Relaxed structures from a DFT study of these cases:
- the reaction Hf(PMe3)* + PMe3(g) → Hf(PMe3)2* at a top Hf atom (originally bonded to 6 F) on HfF4(100)
- the reaction Hf(PMe3)2* + 4 F* → Hf vacancy + HfF4(PMe3)2(g) at a top Hf atom (originally bonded to 6 F) on HfF4(100)
- the reaction Hf* + 4 F* → Hf vacancy + HfF4(g) at a top Hf atom (originally bonded to 6 F) on HfF4(100)
- the reaction Hf* + 4 F* + 2 PMe3(g) → Hf vacancy + HfF4(PMe3)2(g) at a top Hf atom (originally bonded to 6 F) on HfF4(100)
- the etch reaction HfF4(s) + 2 PMe3(g) → HfF4(PMe3)2(g) of bulk HfF4 (C2/c)
- a top Hf atom (originally bonded to 6 F) carrying 1 PMe3 on HfF4(100)
- a top Hf atom (originally bonded to 6 F) carrying 2 PMe3 on HfF4(100)

They can include metastable forms and reference structures, such as a clean host or a free molecule. Learned potentials proposed many of the starting structures, and made any amorphous part.

A slab (C6F128H18Hf32P2), relaxed in r2SCAN+rVV10 with the first 54 atoms held:
186
Lattice="12.5099 0 0 -3.1301 12.1119 0 0 0 32.5" pbc="T T F"
F 6.862 3.337 6
F -0.847 4.198 6.009
F -0.958 9.393 6
F 3.844 10.254 6.009
F 12.185 1.041 6.611
F 3.534 3.062 6.595
F 4.365 7.097 6.611
F 8.224 9.118 6.595
F 9.27 5.714 6.898
F 1.45 11.769 6.898
F 7.005 0.626 7.086
F -0.815 6.682 7.086
F 9.272 3.13 7.294
F 1.452 9.186 7.294
Hf 7.364 2.529 7.61
Hf 10.753 4.718 7.566
Hf -0.456 8.585 7.61
Hf 2.933 10.774 7.566
F 1.586 2.205 8.095
F 6.276 8.261 8.095
F 4.196 5.037 8.199
F 8.885 11.093 8.199
F 5.468 2.561 8.308
F 10.158 8.617 8.308
F 11.482 2.902 8.389
F 3.661 8.958 8.389
Hf -0.117 1.059 8.47
Hf 3.429 3.119 8.461
Hf 4.573 7.115 8.47
Hf 8.118 9.175 8.461
F 7.421 4.031 8.985
F -0.319 5.206 9.028
F -0.399 10.087 8.985
F 4.371 11.262 9.028
F 1.973 4.347 9.243
F 6.662 10.404 9.243
F 10.512 0.708 9.254
F 3.602 1.217 9.28
F 8.157 1.512 9.276
F 6.129 6.044 9.302
F 2.691 6.764 9.254
F 8.292 7.274 9.28
F 0.337 7.568 9.277
F -1.691 12.1 9.302
F 9.638 5.04 9.384
F 1.818 11.096 9.384
F 0.243 1.979 10.409
F 4.248 3.604 10.396
Hf 7.881 5.522 10.368
Hf 1.084 5.927 10.354
F 4.932 8.034 10.41
F 8.938 9.661 10.396
Hf 0.06 11.578 10.368
Hf 5.774 11.983 10.354
F 7.15 0.316 11.403
F 6.288 4.604 11.432
F 2.781 5.406 11.413
F -0.66 6.348 11.428
F -1.529 10.64 11.405
F 7.47 11.456 11.409
F 4.674 0.399 11.491
F 2.285 0.906 11.526
F 9.425 1.507 11.531
F 8.657 3.905 11.452
F 0.61 4.204 11.452
F 9.342 6.441 11.524
F 6.975 6.977 11.526
F 1.627 7.586 11.487
F 0.852 9.986 11.472
F 5.299 10.259 11.453
F 0.007 0.387 12.34
Hf 0.911 2.281 12.341
F 2.782 3.071 12.325
Hf 4.381 4.426 12.316
Hf 5.606 8.319 12.334
Hf 9.082 10.481 12.297
F 4.688 6.448 12.355
F 7.473 9.138 12.366
F 11.419 2.571 12.717
F 3.606 8.637 12.706
F 9.849 8.623 12.738
F 5.165 2.577 12.761
Hf 5.959 0.706 13.095
F 7.546 2.078 13.123
Hf 9.421 2.89 13.126
F 10.346 4.753 13.051
Hf 10.65 6.767 13.137
F -0.27 8.117 13.055
Hf 1.608 8.906 13.114
F 2.504 10.806 13.115
F 0.909 3.632 13.943
F 3.165 4.849 13.949
F 5.598 9.658 13.925
F -2.114 10.808 13.91
F 7.875 10.99 13.947
F 4.502 11.828 13.882
F 3.999 0.506 13.95
F 9.745 1.009 14.032
F 1.611 1.226 14.025
F 8.085 4.233 14.005
F 5.663 4.795 13.977
F -0.249 5.796 14.021
F 1.9 7.009 13.959
F 0.258 10.197 14.035
F 8.738 6.586 14.064
F 6.275 7.262 14.072
F 6.062 1.377 15.034
F 10.195 3.237 15.044
F -1.695 7.579 15.046
Hf 6.131 11.325 15.029
Hf 1.478 5.288 15.121
F 2.355 9.19 15.051
Hf -0.662 11.735 15.065
Hf 7.118 5.696 15.154
F 7.068 9.748 15.992
F 8.319 0.736 16.112
F 2.274 3.665 16.139
F 6.767 3.81 16.099
F 4.544 10.427 16.117
F 1.111 11.252 16.145
F -2.449 12.109 16.098
F -0.147 4.453 16.201
F 3.003 6.064 16.216
F 0.571 6.875 16.199
F -1.084 10.007 16.231
F 8.868 5.197 16.255
F 10.591 0.03 16.422
F 2.853 1.157 16.383
F 7.532 7.27 16.413
F 5.506 5.915 16.495
Hf 6.904 1.953 16.943
Hf 2.663 10.139 16.932
Hf 10.473 4.123 16.967
Hf -0.926 8.08 16.982
F 4.917 2.378 17.135
F 9.563 8.454 17.105
F 11.534 2.305 17.156
F 8.825 2.851 17.233
F 3.588 8.306 17.234
F 6.21 0.037 17.267
F 10.89 6.139 17.311
F 0.956 9.025 17.347
Hf 12.029 0.447 17.799
Hf 7.585 8.848 17.827
Hf 2.908 2.613 17.885
Hf 4.091 6.487 18.082
F 8.924 10.583 18.094
F 3.963 4.395 18.159
H 7.222 4.631 18.174
F 1.32 1.091 18.349
F 5.864 7.764 18.26
F 6.449 10.265 18.469
F 2.244 6.244 18.577
F 1.49 3.59 18.699
F 6.959 2.029 18.832
F 10.503 4.07 18.849
F 2.864 10.22 18.817
F -0.993 8.215 18.861
H 8.048 5.947 19.029
C 7.454 5.042 19.151
F 11.169 0.73 19.447
F 3.658 1.792 19.425
F 8.286 8.193 19.476
H 8.035 4.31 19.713
H 1.402 9.102 19.881
P 5.918 5.453 20.036
H 5.413 3.092 20.104
H 0.949 7.448 20.303
P 3.323 7.723 20.53
C 1.59 8.286 20.565
C 5.472 3.886 20.844
H 4.139 9.956 20.781
H 7.015 7.379 21.012
H 4.509 3.953 21.346
H 2.515 5.604 21.327
C 6.625 6.441 21.4
C 4.236 9.05 21.378
H 5.294 8.812 21.459
H 6.245 3.621 21.568
H 1.36 8.61 21.582
H 7.46 5.873 21.817
C 3.116 6.396 21.778
H 4.05 5.971 22.13
H 5.908 6.639 22.192
H 3.824 9.226 22.373
H 2.572 6.798 22.635

A slab (C6F128H18Hf32P2), relaxed in r2SCAN+rVV10 with the first 54 atoms held:
186
Lattice="12.5099 0 0 -3.1301 12.1119 0 0 0 32.5" pbc="T T F"
F 6.862 3.337 6
F -0.847 4.198 6.009
F -0.958 9.393 6
F 3.844 10.254 6.009
F 12.185 1.041 6.611
F 3.534 3.062 6.595
F 4.365 7.097 6.611
F 8.224 9.118 6.595
F 9.27 5.714 6.898
F 1.45 11.769 6.898
F 7.005 0.626 7.086
F -0.815 6.682 7.086
F 9.272 3.13 7.294
F 1.452 9.186 7.294
Hf 7.364 2.529 7.61
Hf 10.753 4.718 7.566
Hf -0.456 8.585 7.61
Hf 2.933 10.774 7.566
F 1.586 2.205 8.095
F 6.276 8.261 8.095
F 4.196 5.037 8.199
F 8.885 11.093 8.199
F 5.468 2.561 8.308
F 10.158 8.617 8.308
F 11.482 2.902 8.389
F 3.661 8.958 8.389
Hf -0.117 1.059 8.47
Hf 3.429 3.119 8.461
Hf 4.573 7.115 8.47
Hf 8.118 9.175 8.461
F 7.421 4.031 8.985
F -0.319 5.206 9.028
F -0.399 10.087 8.985
F 4.371 11.262 9.028
F 1.973 4.347 9.243
F 6.662 10.404 9.243
F 10.512 0.708 9.254
F 3.602 1.217 9.28
F 8.157 1.512 9.276
F 6.129 6.044 9.302
F 2.691 6.764 9.254
F 8.292 7.274 9.28
F 0.337 7.568 9.277
F -1.691 12.1 9.302
F 9.638 5.04 9.384
F 1.818 11.096 9.384
F 0.243 1.979 10.409
F 4.248 3.604 10.396
Hf 7.881 5.522 10.368
Hf 1.084 5.927 10.354
F 4.932 8.034 10.41
F 8.938 9.661 10.396
Hf 0.06 11.578 10.368
Hf 5.774 11.983 10.354
F 7.159 0.303 11.429
F 6.278 4.604 11.427
F 2.784 5.411 11.418
F -0.662 6.352 11.425
F 5.297 10.256 11.441
F -1.531 10.652 11.393
F 7.471 11.464 11.416
F 4.674 0.377 11.519
F 2.293 0.929 11.504
F 9.428 1.512 11.52
F 8.638 3.901 11.45
F 0.614 4.208 11.454
F 9.343 6.461 11.5
F 6.975 6.975 11.518
F 1.618 7.582 11.501
F 0.846 9.982 11.485
Hf 0.915 2.277 12.335
Hf 4.382 4.425 12.322
Hf 5.61 8.325 12.334
F 7.477 9.142 12.344
Hf 9.085 10.49 12.303
F 0.01 0.398 12.35
F 2.781 3.093 12.353
F 4.696 6.445 12.37
F 11.422 2.575 12.704
F 3.602 8.619 12.721
F 9.848 8.631 12.726
F 5.165 2.565 12.767
F 10.32 4.754 13.01
Hf 5.972 0.695 13.129
F 7.549 2.058 13.132
Hf 9.425 2.872 13.118
Hf 10.63 6.772 13.108
F -0.274 8.112 13.074
Hf 1.604 8.915 13.126
F 2.524 10.791 13.124
F 0.884 3.641 13.94
F 5.609 9.675 13.902
F -2.069 10.834 13.882
F 4.04 0.506 13.996
F 9.748 0.988 14.033
F 1.677 1.253 13.992
F 8.067 4.196 14.004
F 5.669 4.764 13.962
F 3.161 4.894 13.983
F -0.308 5.776 14.023
F 8.73 6.56 14.042
F 1.87 6.999 13.972
F 6.336 7.268 14.037
F 7.899 10.956 13.968
F 4.486 11.834 13.974
F 0.285 10.2 14.073
F 10.196 3.252 15.007
F -1.763 7.607 15.011
F 6.07 1.4 15.091
Hf 1.408 5.297 15.08
Hf 7.13 5.676 15.124
F 2.369 9.148 15.076
Hf 6.172 11.301 15.088
Hf -0.65 11.763 15.102
F 0.67 0.109 15.99
F 7.016 9.644 15.989
F 2.288 3.702 16.082
F 4.541 10.331 16.124
F 8.375 0.714 16.171
F 6.693 3.786 16.165
F -0.126 4.422 16.245
F 8.847 5.139 16.222
F 5.388 6.107 16.2
F 0.472 6.857 16.164
F -1.134 10.05 16.206
F 1.15 11.251 16.19
F 2.855 1.196 16.423
F 2.811 6.077 16.393
F 7.526 12.041 16.438
F 7.533 7.174 16.494
Hf -1.029 8.11 16.934
Hf 6.941 1.89 16.983
Hf 10.468 4.074 16.962
Hf 2.655 10.069 16.97
F 11.357 2.236 17.082
F 9.481 8.556 17.063
F 8.789 2.865 17.247
F 0.875 8.973 17.249
F 10.831 6.143 17.251
F 3.222 12.028 17.328
F 4.911 1.968 17.405
F 3.52 8.186 17.436
F 4.577 4.263 17.526
Hf 3.049 2.795 17.786
Hf 12.235 0.459 17.852
Hf 7.498 8.804 17.852
F 1.118 2.208 18.034
Hf 4.179 6.232 17.97
H 7.306 4.607 18.209
F 8.525 10.585 18.174
F 5.815 7.406 18.326
F 6.059 9.916 18.473
F -1.754 11.853 18.514
F 2.584 4.756 18.558
F 10.558 4.101 18.847
F -1.142 8.231 18.812
F 7.052 1.954 18.874
F 2.526 10.142 18.865
C 7.46 4.952 19.226
H 7.996 5.899 19.202
H 1.151 8.356 19.424
F 11.352 0.91 19.463
H 0.767 6.619 19.46
F 8.187 8.075 19.476
F 3.314 2.324 19.599
H 8.058 4.211 19.755
C 1.232 7.443 20.001
P 5.864 5.199 20.071
H 5.544 2.807 20.254
P 2.968 7.056 20.31
H 3.694 9.338 20.512
H 0.699 7.58 20.944
C 5.604 3.632 20.957
H 6.627 7.306 21.003
H 2.452 4.833 21.107
C 3.616 8.499 21.2
C 6.397 6.323 21.409
H 4.687 3.65 21.54
H 6.46 3.464 21.614
C 2.805 5.753 21.574
H 4.599 8.288 21.613
H 7.311 5.912 21.842
H 2.931 8.763 22.009
H 3.746 5.556 22.079
H 5.649 6.406 22.195
H 2.075 6.08 22.317

A slab (C6F128H18Hf32P2), relaxed in r2SCAN+rVV10 with the first 54 atoms held:
186
Lattice="12.5099 0 0 -3.1301 12.1119 0 0 0 32.5" pbc="T T F"
F 6.862 3.337 6
F -0.847 4.198 6.009
F -0.958 9.393 6
F 3.844 10.254 6.009
F 12.185 1.041 6.611
F 3.534 3.062 6.595
F 4.365 7.097 6.611
F 8.224 9.118 6.595
F 9.27 5.714 6.898
F 1.45 11.769 6.898
F 7.005 0.626 7.086
F -0.815 6.682 7.086
F 9.272 3.13 7.294
F 1.452 9.186 7.294
Hf 7.364 2.529 7.61
Hf 10.753 4.718 7.566
Hf -0.456 8.585 7.61
Hf 2.933 10.774 7.566
F 1.586 2.205 8.095
F 6.276 8.261 8.095
F 4.196 5.037 8.199
F 8.885 11.093 8.199
F 5.468 2.561 8.308
F 10.158 8.617 8.308
F 11.482 2.902 8.389
F 3.661 8.958 8.389
Hf -0.117 1.059 8.47
Hf 3.429 3.119 8.461
Hf 4.573 7.115 8.47
Hf 8.118 9.175 8.461
F 7.421 4.031 8.985
F -0.319 5.206 9.028
F -0.399 10.087 8.985
F 4.371 11.262 9.028
F 1.973 4.347 9.243
F 6.662 10.404 9.243
F 10.512 0.708 9.254
F 3.602 1.217 9.28
F 8.157 1.512 9.276
F 6.129 6.044 9.302
F 2.691 6.764 9.254
F 8.292 7.274 9.28
F 0.337 7.568 9.277
F -1.691 12.1 9.302
F 9.638 5.04 9.384
F 1.818 11.096 9.384
F 0.243 1.979 10.409
F 4.248 3.604 10.396
Hf 7.881 5.522 10.368
Hf 1.084 5.927 10.354
F 4.932 8.034 10.41
F 8.938 9.661 10.396
Hf 0.06 11.578 10.368
Hf 5.774 11.983 10.354
F 7.16 0.302 11.43
F 6.278 4.603 11.427
F 2.784 5.411 11.418
F -0.662 6.353 11.425
F 5.298 10.256 11.441
F -1.531 10.652 11.393
F 7.471 11.465 11.416
F 4.674 0.377 11.52
F 2.292 0.929 11.504
F 9.428 1.512 11.52
F 8.638 3.902 11.451
F 0.613 4.208 11.454
F 9.344 6.462 11.5
F 6.976 6.974 11.519
F 1.617 7.583 11.5
F 0.845 9.982 11.484
Hf 0.915 2.277 12.335
Hf 4.382 4.425 12.321
Hf 5.61 8.325 12.334
F 7.477 9.142 12.344
Hf 9.085 10.49 12.304
F 0.01 0.398 12.351
F 2.781 3.092 12.351
F 4.696 6.445 12.37
F 11.422 2.576 12.704
F 3.603 8.619 12.721
F 9.848 8.631 12.728
F 5.165 2.565 12.767
F 10.318 4.754 13.013
Hf 5.972 0.695 13.13
F 7.549 2.058 13.131
Hf 9.424 2.872 13.119
Hf 10.629 6.772 13.109
F -0.274 8.112 13.077
Hf 1.604 8.915 13.124
F 2.525 10.791 13.122
F 0.884 3.64 13.94
F 5.609 9.677 13.901
F -2.07 10.835 13.883
F 4.042 0.506 13.998
F 9.746 0.987 14.032
F 1.679 1.253 13.992
F 8.067 4.193 14.008
F 5.671 4.765 13.962
F 3.162 4.891 13.983
F -0.306 5.775 14.018
F 8.725 6.559 14.038
F 1.872 6.999 13.97
F 6.333 7.269 14.038
F 7.899 10.956 13.967
F 4.482 11.835 13.979
F 0.285 10.203 14.07
F 10.198 3.249 15.006
F -1.766 7.6 15.014
F 6.07 1.407 15.092
Hf 1.408 5.298 15.078
Hf 7.13 5.677 15.124
F 2.367 9.149 15.075
Hf 6.173 11.3 15.089
Hf -0.649 11.763 15.103
F 0.675 0.111 15.992
F 7.018 9.644 15.989
F 2.285 3.704 16.083
F 4.542 10.327 16.125
F 8.376 0.711 16.174
F 6.692 3.79 16.169
F -0.127 4.422 16.241
F 8.852 5.142 16.219
F 5.388 6.111 16.201
F 0.472 6.857 16.16
F -1.133 10.047 16.204
F 1.147 11.248 16.19
F 2.862 1.199 16.421
F 2.812 6.08 16.387
F 7.529 12.041 16.436
F 7.534 7.174 16.495
Hf -1.028 8.108 16.936
Hf 6.943 1.89 16.983
Hf 10.469 4.073 16.961
Hf 2.656 10.069 16.968
F 11.357 2.235 17.085
F 9.483 8.553 17.07
F 8.789 2.866 17.24
F 10.834 6.142 17.256
F 0.877 8.97 17.252
F 3.218 12.028 17.319
F 4.915 1.97 17.421
F 3.521 8.186 17.435
F 4.573 4.264 17.518
Hf 3.049 2.798 17.786
Hf 12.235 0.458 17.853
Hf 7.497 8.803 17.854
F 1.119 2.208 18.031
Hf 4.176 6.234 17.967
H 7.309 4.597 18.207
F 8.525 10.584 18.173
F 5.815 7.406 18.33
F 6.059 9.917 18.471
F -1.753 11.853 18.514
F 2.584 4.764 18.555
F 10.553 4.098 18.846
F -1.133 8.227 18.815
F 7.068 1.942 18.873
F 2.531 10.146 18.863
C 7.463 4.948 19.222
H 7.993 5.899 19.193
H 1.165 8.372 19.434
F 11.355 0.907 19.465
F 8.184 8.078 19.479
F 3.304 2.335 19.603
H 0.743 6.648 19.553
H 8.067 4.214 19.754
C 1.245 7.481 20.045
P 5.867 5.19 20.068
H 5.545 2.796 20.24
P 2.98 7.064 20.316
H 3.628 9.361 20.541
C 5.609 3.618 20.945
H 6.664 7.279 21.01
H 0.748 7.669 20.999
H 2.44 4.845 21.102
C 3.662 8.495 21.199
C 6.407 6.302 21.414
H 4.693 3.633 21.532
H 4.693 8.32 21.493
H 6.467 3.445 21.598
C 2.816 5.754 21.573
H 7.307 5.871 21.857
H 3.76 5.534 22.063
H 3.059 8.695 22.088
H 5.653 6.403 22.192
H 2.102 6.087 22.328

A slab (C6F128H18Hf32P2), relaxed in r2SCAN+rVV10 with the first 54 atoms held:
186
Lattice="12.5099 0 0 -3.1301 12.1119 0 0 0 32.5" pbc="T T F"
F 6.862 3.337 6
F -0.847 4.198 6.009
F -0.958 9.393 6
F 3.844 10.254 6.009
F 12.185 1.041 6.611
F 3.534 3.062 6.595
F 4.365 7.097 6.611
F 8.224 9.118 6.595
F 9.27 5.714 6.898
F 1.45 11.769 6.898
F 7.005 0.626 7.086
F -0.815 6.682 7.086
F 9.272 3.13 7.294
F 1.452 9.186 7.294
Hf 7.364 2.529 7.61
Hf 10.753 4.718 7.566
Hf -0.456 8.585 7.61
Hf 2.933 10.774 7.566
F 1.586 2.205 8.095
F 6.276 8.261 8.095
F 4.196 5.037 8.199
F 8.885 11.093 8.199
F 5.468 2.561 8.308
F 10.158 8.617 8.308
F 11.482 2.902 8.389
F 3.661 8.958 8.389
Hf -0.117 1.059 8.47
Hf 3.429 3.119 8.461
Hf 4.573 7.115 8.47
Hf 8.118 9.175 8.461
F 7.421 4.031 8.985
F -0.319 5.206 9.028
F -0.399 10.087 8.985
F 4.371 11.262 9.028
F 1.973 4.347 9.243
F 6.662 10.404 9.243
F 10.512 0.708 9.254
F 3.602 1.217 9.28
F 8.157 1.512 9.276
F 6.129 6.044 9.302
F 2.691 6.764 9.254
F 8.292 7.274 9.28
F 0.337 7.568 9.277
F -1.691 12.1 9.302
F 9.638 5.04 9.384
F 1.818 11.096 9.384
F 0.243 1.979 10.409
F 4.248 3.604 10.396
Hf 7.881 5.522 10.368
Hf 1.084 5.927 10.354
F 4.932 8.034 10.41
F 8.938 9.661 10.396
Hf 0.06 11.578 10.368
Hf 5.774 11.983 10.354
F 7.158 0.294 11.421
F 6.279 4.605 11.424
F 2.786 5.408 11.414
F -0.664 6.353 11.417
F 5.299 10.254 11.44
F -1.532 10.657 11.393
F 7.469 11.46 11.415
F 4.67 0.383 11.51
F 2.295 0.938 11.504
F 9.438 1.511 11.517
F 8.644 3.908 11.456
F 0.614 4.208 11.453
F 9.35 6.455 11.496
F 6.978 6.977 11.524
F 1.615 7.566 11.524
F 0.844 9.976 11.483
F 0.009 0.397 12.347
Hf 0.916 2.281 12.336
Hf 4.382 4.431 12.32
Hf 5.606 8.331 12.336
Hf 9.079 10.488 12.306
F 2.782 3.101 12.372
F 4.697 6.449 12.363
F 7.475 9.14 12.362
F 11.425 2.575 12.708
F 3.598 8.618 12.718
F 9.854 8.623 12.719
F 5.164 2.572 12.75
F 10.323 4.754 13.027
Hf 5.965 0.702 13.114
F 7.551 2.06 13.088
Hf 9.427 2.868 13.118
Hf 10.645 6.764 13.101
F -0.267 8.109 13.083
Hf 1.607 8.919 13.137
F 2.52 10.796 13.106
F 0.893 3.644 13.944
F 5.578 9.687 13.903
F -2.082 10.816 13.872
F 4.037 0.508 13.999
F 9.732 0.991 14.04
F 1.663 1.25 13.993
F 8.066 4.174 14.024
F 5.68 4.773 13.952
F 3.172 4.934 13.991
F -0.269 5.771 14.01
F 8.712 6.563 14.008
F 1.892 7.027 14.04
F 7.879 10.969 13.967
F 4.465 11.843 13.979
F 6.311 7.279 14.053
F 0.283 10.203 14.068
F 6.087 1.459 15.042
F 10.199 3.247 15.006
F -1.757 7.558 15.007
Hf 1.429 5.283 15.114
Hf 7.149 5.685 15.104
F 2.387 9.197 15.083
Hf 6.147 11.312 15.096
Hf -0.677 11.761 15.095
F 0.617 0.062 15.962
F 2.352 3.669 16.027
F 6.99 9.621 15.951
F 8.339 0.743 16.172
F 6.669 3.891 16.203
F 8.893 5.174 16.188
F 5.354 6.07 16.209
F 0.473 6.846 16.171
F -1.143 10.03 16.182
F 4.523 10.379 16.168
F 1.116 11.264 16.182
F -0.114 4.396 16.252
F 2.79 1.135 16.45
F 7.503 7.153 16.495
F 7.48 12.003 16.47
F 2.757 6.033 16.582
Hf -1.024 8.102 16.923
Hf 6.893 1.954 16.952
Hf 10.467 4.068 16.965
F 9.476 8.504 16.97
Hf 2.621 10.134 16.974
F 11.28 2.208 17.079
F 4.868 2.195 17.168
F 8.742 2.913 17.236
F 0.876 8.979 17.237
F 10.863 6.138 17.298
F 3.135 12.11 17.319
F 3.523 8.255 17.45
Hf 12.221 0.439 17.844
Hf 2.93 2.749 17.833
Hf 7.557 8.847 17.814
F 4.36 4.378 17.892
F 1.005 2.109 17.992
Hf 4.282 6.386 17.961
F 8.648 10.537 18.115
H 7.342 4.683 18.262
F 5.852 7.569 18.284
F 6.18 10.03 18.454
F -1.767 11.839 18.524
F 2.071 4.318 18.656
F 6.913 2.064 18.842
F -1.21 8.332 18.785
F 10.528 4.084 18.852
F 2.489 10.187 18.868
H 8.077 5.984 19.217
C 7.508 5.058 19.267
H 0.635 6.419 19.269
H 1.03 8.163 19.31
F 11.273 0.808 19.44
F 8.212 8.09 19.443
F 3.43 1.964 19.486
H 8.079 4.31 19.818
C 1.07 7.228 19.858
P 5.919 5.372 20.101
H 5.387 3.01 20.156
P 2.791 6.85 20.225
H 3.317 9.181 20.525
H 0.495 7.344 20.777
C 5.566 3.779 20.901
H 2.435 4.588 21.025
H 6.687 7.43 21.131
C 3.373 8.298 21.158
H 6.443 3.488 21.483
C 2.662 5.547 21.487
C 6.439 6.432 21.49
H 4.401 8.162 21.485
H 4.7 3.832 21.554
H 7.333 5.997 21.94
H 2.732 8.443 22.031
H 3.58 5.475 22.065
H 1.851 5.823 22.165
H 5.66 6.492 22.249
